Relaxed surfaces of OsSn7Si16O48 (P2)

Miller indices refer to the conventional cell with roughly a = 9.7 Å, b = 8.9 Å, c = 10.7 Å, beta = 109.7°. A slab's termination, or an adsorbate's site, needn't be the most stable one. Unless it was free, the lattice is the bulk crystal's, which may come from another functional.

A (110) slab (96 O, 2 Os, 32 Si and 14 Sn atoms, net moment 4 μB), relaxed in r2SCAN with the first 57 atoms held:
144
Lattice="10.7215 0 0 3.2739 12.7344 0 0 0 26.4978" pbc="T T F"
O 4.984 2.296 10.937
O 10.341 2.281 10.93
O 6.623 8.649 10.935
O 11.976 8.659 10.938
O 4.05 12.054 10.855
O 7.666 2.347 11.03
O 2.296 2.364 11.026
O 3.939 8.743 11.011
O 9.298 8.732 11.025
Si 2.564 8.899 11.848
Si 0.915 2.495 11.861
Si 6.287 2.484 11.867
Si 7.922 8.851 11.867
O 3.634 0.351 12.046
O 8.998 0.326 12.075
O 5.261 6.717 12.051
O 10.629 6.719 12.072
O 13.219 10.349 12.522
O 6.236 3.882 12.634
O 11.588 3.892 12.631
Sn 1.637 5.709 12.584
Sn 6.998 5.695 12.569
O 7.864 10.248 12.637
Os 3.274 12.129 12.638
Sn 8.635 12.056 12.563
O 0.931 1.206 12.932
O 6.301 1.206 12.94
O 2.58 7.622 12.938
O 7.947 7.573 12.942
O 3.367 5.175 13.582
O 8.735 5.153 13.579
O 4.997 11.546 13.556
O 10.362 11.516 13.58
O 5.082 8.87 13.847
Sn 2.688 0.676 13.936
Sn 8.033 0.664 13.949
O 3.441 2.495 13.865
O 8.81 2.475 13.881
Sn 4.317 7.06 13.936
O 10.444 8.842 13.893
Sn 9.678 7.03 13.965
O 6.049 6.025 14.455
O 11.415 6.02 14.504
O 7.695 12.39 14.455
O 13.065 12.382 14.456
Si 3.391 3.886 14.648
Si 5.023 10.262 14.625
Si 8.755 3.872 14.651
Si 10.387 10.242 14.656
O 2.019 3.996 15.496
O 7.373 3.994 15.485
O 3.655 10.357 15.484
O 9.012 10.363 15.499
O 4.697 4.082 15.57
O 10.056 4.068 15.581
O 11.7 10.45 15.57
O 6.329 10.455 15.552
O 5.286 5.509 7.018
O 10.676 5.518 7.026
O 6.9 11.881 7.036
O 12.345 11.871 7.044
O 4.953 2.689 7.234
O 10.332 2.691 7.251
O 6.544 9.071 7.265
O 12.019 9.059 7.286
Sn 4.513 0.817 7.753
Sn 9.899 0.824 7.789
Sn 6.142 7.184 7.758
Sn 11.539 7.189 7.776
Si 5.156 4.166 7.998
Si 10.528 4.176 8.006
Si 6.77 10.547 8.027
Si 12.184 10.546 8.042
O 6.215 0.01 8.195
O 2.514 6.382 8.229
O 7.85 6.394 8.21
O 0.874 0.055 8.31
O 1.178 4.164 8.897
O 6.538 4.158 8.873
O 9.21 4.294 8.95
O 8.167 10.523 8.877
O 3.852 4.277 8.966
O 2.811 10.57 8.974
O 10.841 10.65 8.951
O 5.486 10.68 9.023
Si 7.837 5.109 9.231
Si 9.471 11.47 9.228
Si 2.487 5.102 9.253
Si 4.122 11.506 9.327
O 8.856 0.731 9.417
O 3.504 0.764 9.4
O 5.132 7.112 9.405
O 10.504 7.112 9.412
O 9.387 12.003 10.746
Si 8.97 1.439 10.841
Si 3.604 1.47 10.824
O 2.402 5.635 10.771
O 7.755 5.635 10.753
Si 5.237 7.833 10.821
Si 10.601 7.83 10.832
O 7.164 0.671 15.708
Si 6.077 4.908 15.689
Si 11.435 4.879 15.733
Si 7.711 11.277 15.685
Si 13.083 11.265 15.688
O 1.945 0.711 15.755
O 8.986 7.035 15.832
O 3.6 7.111 15.759
O 6.193 5.61 17.117
O 7.801 11.987 17.108
O 13.177 12.007 17.091
Si 7.121 1.237 17.214
Si 1.825 1.265 17.262
O 11.654 5.401 17.261
Si 3.499 7.707 17.252
Si 8.881 7.732 17.283
O 12.854 8.559 17.441
O 5.786 2.099 17.527
O 8.462 2.148 17.455
O 11.163 2.071 17.477
O 7.472 8.48 17.534
O 10.143 8.752 17.513
O 3.109 2.231 17.63
O 4.803 8.644 17.615
O 1.806 0 18.307
O 3.455 6.453 18.305
O 10.402 12.72 18.271
Si 9.812 2.231 18.362
Si 11.532 8.69 18.382
Si 4.49 2.233 18.502
O 8.926 6.582 18.497
Si 6.17 8.606 18.509
Sn 5.132 5.594 18.741
Os 10.503 5.613 18.73
Sn 12.139 11.995 18.725
Sn 6.792 11.952 18.759
O 9.924 3.769 18.952
O 4.698 3.719 19.246
O 11.361 7.311 19.242
O 11.747 10.118 19.214
O 6.387 10.074 19.279
O 9.681 0.954 19.428
O 4.369 0.896 19.49
O 6.028 7.256 19.47

A (100) slab (96 O, 2 Os, 32 Si and 14 Sn atoms, net moment 4 μB), relaxed in r2SCAN with the first 104 atoms held:
144
Lattice="8.9013 0 0 0 10.7215 0 0 0 34.6646" pbc="T T F"
O 0.611 0.931 11.544
O 0.616 6.301 11.537
O 8.284 8.998 11.512
O 6.708 0.776 11.646
O 8.281 3.634 11.55
O 4.394 2.019 11.747
O 4.505 10.056 11.738
O 2.179 3.441 11.813
O 4.507 4.697 11.756
O 6.72 6.131 11.798
O 4.385 7.373 11.753
O 2.176 8.81 11.787
Si 5.213 0.71 12.211
Si 3.704 8.755 12.248
Si 3.711 3.391 12.26
Si 5.193 6.074 12.259
Si 0.746 0.915 13.214
Si 8.159 3.608 13.213
Si 0.742 6.287 13.202
Si 8.151 8.972 13.178
O 6.622 8.913 13.63
O 2.273 0.867 13.675
O 0.057 2.296 13.704
O 6.635 3.551 13.682
O 8.847 4.984 13.717
O 2.268 6.236 13.665
O 0.048 7.666 13.688
O 8.832 10.341 13.711
O 5.1 0.694 13.886
O 3.849 3.367 13.927
O 5.068 6.049 13.925
O 3.833 8.735 13.913
Sn 3.51 1.637 15.007
Sn 5.42 4.317 15.027
Sn 3.489 6.998 15.007
Sn 5.42 9.678 14.986
O 5.1 2.58 16.127
O 3.833 5.261 16.1
O 5.068 7.947 16.089
O 3.849 10.629 16.086
O 0.057 0.978 16.31
O 2.273 2.407 16.339
O 8.832 3.655 16.303
O 0.048 6.329 16.326
O 2.268 7.759 16.348
O 8.847 9.012 16.297
O 6.635 10.444 16.331
O 6.622 5.082 16.384
Si 0.746 2.358 16.8
Si 8.151 5.023 16.835
Si 0.742 7.708 16.812
Si 8.159 10.387 16.8
Si 5.213 2.564 17.802
Si 3.704 5.241 17.766
Si 5.193 7.922 17.754
Si 3.711 10.605 17.754
O 2.176 5.186 18.227
O 6.72 7.864 18.215
O 2.179 10.555 18.201
O 4.394 1.255 18.267
O 4.505 3.939 18.275
O 4.385 6.623 18.261
O 4.507 9.298 18.258
O 6.708 2.498 18.368
O 0.611 2.343 18.47
O 8.284 4.997 18.501
O 0.616 7.695 18.476
O 8.281 10.362 18.463
Sn 0.959 0.585 19.551
Os 8.036 3.274 19.56
Sn 0.959 5.962 19.569
Sn 7.931 8.635 19.56
O 8.284 1.55 20.619
O 0.616 9.575 20.644
O 0.611 4.205 20.65
O 8.281 6.908 20.657
O 4.505 2.608 20.845
O 6.708 4.05 20.752
O 2.176 1.362 20.894
O 4.394 5.293 20.853
O 2.179 6.714 20.919
O 4.507 7.971 20.862
O 6.72 9.405 20.905
O 4.385 10.647 20.859
Si 5.213 3.983 21.318
Si 3.704 1.307 21.354
Si 3.711 6.665 21.367
Si 5.193 9.348 21.366
Si 8.151 1.525 22.285
Si 0.746 4.189 22.321
Si 8.159 6.882 22.32
Si 0.742 9.561 22.309
O 6.622 1.465 22.736
O 0.048 0.219 22.795
O 8.832 2.893 22.817
O 2.273 4.14 22.781
O 0.057 5.569 22.811
O 6.635 6.825 22.789
O 8.847 8.258 22.824
O 2.268 9.51 22.772
O 3.833 1.287 23.02
O 5.1 3.967 22.993
O 3.849 6.641 23.034
O 5.068 9.322 23.032
O 8.44 0.378 7.129
O 0.025 5.737 7.14
O 8.492 3.022 7.18
O 8.641 8.42 7.188
O 6.099 1.728 7.696
Si 7.628 1.71 7.708
Si 8.443 4.409 7.97
Si 0.27 7.095 7.982
Si 8.369 9.772 8.019
O 1.71 7.366 8.702
O 7.076 4.668 8.815
O 7.079 9.855 9.062
O 0.612 4.412 9.28
O 0.57 9.876 9.332
O 8.192 1.639 9.403
O 8.25 7.105 9.391
Sn 0.991 2.722 10.385
Sn 0.968 8.066 10.438
Os 8.041 0.049 10.471
Sn 7.912 5.377 10.474
Sn 5.434 2.207 24.15
Sn 3.482 4.889 24.174
Sn 5.447 7.567 24.195
Sn 3.468 10.242 24.18
O 5.053 3.848 25.345
O 3.821 1.163 25.364
O 3.856 6.53 25.376
O 5.087 9.21 25.378
O 6.212 1.419 25.865
O 2.681 4.113 25.893
O 6.238 6.776 25.909
O 2.697 9.441 25.894
Si 4.82 1.184 26.692
Si 4.079 3.867 26.701
Si 4.839 6.544 26.719
Si 4.095 9.222 26.713
O 4.326 2.5 27.534
O 4.597 5.171 27.547
O 4.591 10.545 27.544
O 4.336 7.859 27.558

A (10-2) slab (96 O, 2 Os, 32 Si and 14 Sn atoms, net moment 4 μB), relaxed in r2SCAN with the first 48 atoms held:
144
Lattice="8.9013 0 0 0 18.6856 0 0 0 25.1258" pbc="T T F"
O 4.385 0.381 10.887
O 0.057 5.05 10.897
O 4.394 9.731 10.893
O 0.048 14.376 10.891
Sn 0.959 1.803 11.239
Sn 3.51 6.468 11.248
Sn 3.489 15.81 11.248
Sn 0.959 11.132 11.258
O 4.394 3.204 11.604
O 0.057 7.885 11.599
O 4.385 12.555 11.61
O 0.048 17.245 11.606
Si 3.704 0.207 12.345
O 2.176 0.668 12.295
O 2.273 5.341 12.297
Si 3.711 9.537 12.344
O 2.179 9.984 12.293
Si 0.742 14.21 12.344
O 2.268 14.673 12.29
O 8.284 0.978 12.418
Si 0.746 4.881 12.352
O 5.1 5.586 12.418
O 8.281 10.283 12.423
O 5.068 14.968 12.415
O 0.611 3.25 12.71
O 3.849 7.906 12.693
O 0.616 12.584 12.703
O 3.833 17.264 12.697
O 6.708 3.384 12.838
Si 5.213 3.95 12.777
O 6.635 8.186 12.819
Si 8.159 8.656 12.77
O 6.72 12.876 12.81
Si 5.193 13.339 12.763
O 6.622 17.58 12.808
Si 8.151 18.034 12.765
O 4.505 0.994 13.499
O 8.832 5.655 13.505
O 4.507 10.32 13.505
O 8.847 15.003 13.5
Os 8.036 2.395 13.861
Sn 5.42 7.046 13.866
Sn 7.931 11.738 13.861
Sn 5.42 16.429 13.856
O 4.505 3.796 14.223
O 8.847 8.472 14.223
O 4.507 13.155 14.217
O 8.832 17.82 14.217
O 8.253 0.148 7.324
O 5.083 4.814 7.317
O 5.126 14.141 7.317
O 8.136 9.573 7.408
O 6.87 11.985 7.448
O 6.701 2.565 7.465
O 6.642 7.231 7.491
O 6.65 16.565 7.48
Si 5.809 3.655 8.215
Si 5.862 12.987 8.213
Si 7.535 17.668 8.22
Sn 8.329 1.822 8.313
O 0.206 3.711 8.341
Sn 5.006 6.482 8.313
Si 7.501 8.335 8.263
Sn 5.025 15.809 8.326
O 4.24 17.696 8.347
O 4.228 8.364 8.354
Os 8.388 11.177 8.37
O 0.172 13.034 8.375
O 4.668 2.828 9.03
O 8.708 7.527 9.004
O 4.72 12.153 9.024
O 8.681 16.845 9.035
O 6.756 4.567 9.288
O 6.743 13.915 9.323
O 6.585 18.574 9.292
O 6.572 9.156 9.381
Si 8.297 4.151 9.71
Si 5.029 8.794 9.732
O 0.701 9.805 9.747
Si 8.274 13.5 9.725
Si 5.046 18.153 9.714
O 0.712 0.44 9.764
O 3.734 5.103 9.77
O 3.757 14.437 9.766
Si 0.756 8.169 10.147
Si 3.722 12.802 10.139
O 2.22 2.897 10.185
Si 3.702 3.479 10.155
O 2.234 7.581 10.202
O 8.174 11.902 10.245
O 2.242 12.212 10.182
O 2.22 16.895 10.188
Si 0.748 17.501 10.155
O 8.14 2.571 10.273
O 5.182 7.212 10.29
O 5.204 16.576 10.288
O 0.723 1.628 14.818
O 3.702 6.285 14.829
O 0.75 10.965 14.828
O 3.714 15.657 14.836
Si 5.229 0.761 14.942
O 6.665 1.468 14.924
O 6.662 5.919 14.922
O 6.681 10.638 14.925
Si 8.149 14.729 14.948
O 6.671 15.318 14.915
Si 8.147 5.347 14.953
Si 5.205 10.042 14.953
O 8.197 3.713 15.346
O 5.167 8.415 15.334
O 8.192 13.102 15.329
O 5.213 17.814 15.321
Si 0.582 0.044 15.39
Si 3.847 4.703 15.399
Si 0.605 9.383 15.396
Si 3.856 14.069 15.394
O 2.303 4.3 15.819
O 2.147 8.969 15.814
O 2.313 13.656 15.806
O 2.13 18.334 15.791
O 4.235 1.378 16.069
O 0.199 6.005 16.082
O 4.242 10.694 16.079
O 0.213 15.378 16.076
O 8.667 0.481 16.75
Sn 0.52 2.38 16.806
O 4.648 5.148 16.774
Sn 3.876 7.033 16.791
O 8.701 9.825 16.768
Sn 0.577 11.71 16.79
O 4.659 14.503 16.77
Sn 3.886 16.391 16.799
Si 3.08 0.553 16.863
Si 1.356 5.2 16.899
Si 3.095 9.872 16.89
Si 1.362 14.554 16.883
O 2.175 1.633 17.611
O 2.239 6.309 17.633
O 2.207 10.97 17.635
O 2.251 15.648 17.633
O 0.643 4.047 17.813
O 3.813 8.705 17.785
O 0.647 13.384 17.778
O 3.798 18.071 17.766
